Relaxed surfaces of CCaSm2F4 (R-3m)

Miller indices refer to the conventional cell with roughly a = 3.8 Å, c = 58.0 Å. A slab's termination, or an adsorbate's site, needn't be the most stable one. Unless it was free, the lattice is the bulk crystal's, which may come from another functional.

A (0001) slab (2 C, 2 Ca, 8 F and 4 Sm atoms), relaxed in r2SCAN with the first 7 atoms held:
16
Lattice="3.7913 0 0 -1.8956 3.2834 0 0 0 33.2551" pbc="T T F"
F 1.896 1.094 12.731
F 0 0 14.161
Sm 1.896 1.094 15.272
C 0 2.189 16.675
Sm 0 0 18.078
F 1.896 1.094 19.162
F 0 0 20.668
F 0 0 7.706
Sm 1.896 1.094 8.811
C 0 2.189 10.221
Sm 0 0 11.619
Ca 1.896 1.094 21.508
F 0 2.189 22.32
F 1.896 1.094 23.874
Ca 0 2.189 24.685
F 0 0 25.511

A (01-18) slab (8 C, 8 Ca, 32 F and 16 Sm atoms), relaxed in r2SCAN:
64
Lattice="3.7913 0 0 0 21.1939 0 0 0 26.6841" pbc="T T F"
F 0 19.096 7.641
F 1.896 1.238 7.94
F 1.896 11.941 8.034
F 0 4.666 8.279
Sm 1.896 17.696 8.466
Ca 0 0.072 8.631
Sm 0 10.506 8.755
Ca 1.896 3.466 8.914
C 0 16.078 8.952
C 1.896 8.866 9.196
Sm 1.896 14.297 9.196
F 1.896 20.038 9.342
Sm 0 7.077 9.409
F 0 2.25 9.594
F 0 12.826 9.699
F 1.896 5.623 9.909
F 1.896 17.858 10.773
F 0 21.119 10.963
F 0 10.643 11.061
F 1.896 3.306 11.241
Sm 0 16.395 11.359
Sm 1.896 9.143 11.598
C 1.896 14.641 11.734
Ca 1.896 19.968 11.711
Ca 0 2.095 11.919
C 0 7.372 11.952
Sm 0 12.948 12.156
Sm 1.896 5.666 12.339
F 0 18.767 12.4
F 1.896 0.914 12.627
F 1.896 11.463 12.638
F 0 4.212 12.875
F 0 16.473 13.809
F 1.896 9.222 14.046
F 1.896 19.771 14.057
F 0 1.918 14.284
Sm 1.896 15.019 14.345
Sm 0 7.737 14.528
C 0 13.312 14.732
Ca 0 18.589 14.765
C 1.896 6.044 14.95
Ca 1.896 0.717 14.973
Sm 1.896 11.542 15.086
Sm 0 4.29 15.325
F 1.896 17.379 15.443
F 0 10.042 15.623
F 0 20.76 15.721
F 1.896 2.826 15.911
F 1.896 15.062 16.775
F 0 7.859 16.985
F 0 18.435 17.09
F 1.896 0.647 17.342
Sm 0 13.608 17.276
Sm 1.896 6.388 17.488
C 1.896 11.819 17.488
C 0 4.607 17.732
Ca 1.896 17.219 17.77
Sm 0 10.179 17.929
Ca 0 20.613 18.053
Sm 1.896 2.989 18.218
F 0 16.019 18.405
F 1.896 8.744 18.65
F 1.896 19.447 18.744
F 0 1.589 19.043

A (0001) slab (2 C, 2 Ca, 8 F and 4 Sm atoms), relaxed in r2SCAN:
16
Lattice="3.7913 0 0 -1.8956 3.2834 0 0 0 33.3311" pbc="T T F"
F 0 0 7.734
Sm 1.896 1.094 8.838
C 0 2.189 10.247
Sm 0 0 11.647
F 1.896 1.094 12.733
F 0 0 14.237
Ca 1.896 1.094 15.074
F 0 2.189 15.879
F 1.896 1.094 17.452
Ca 0 2.189 18.257
F 0 0 19.094
F 0 2.189 20.598
Sm 0 0 21.684
C 1.896 1.094 23.084
Sm 0 2.189 24.494
F 0 0 25.597
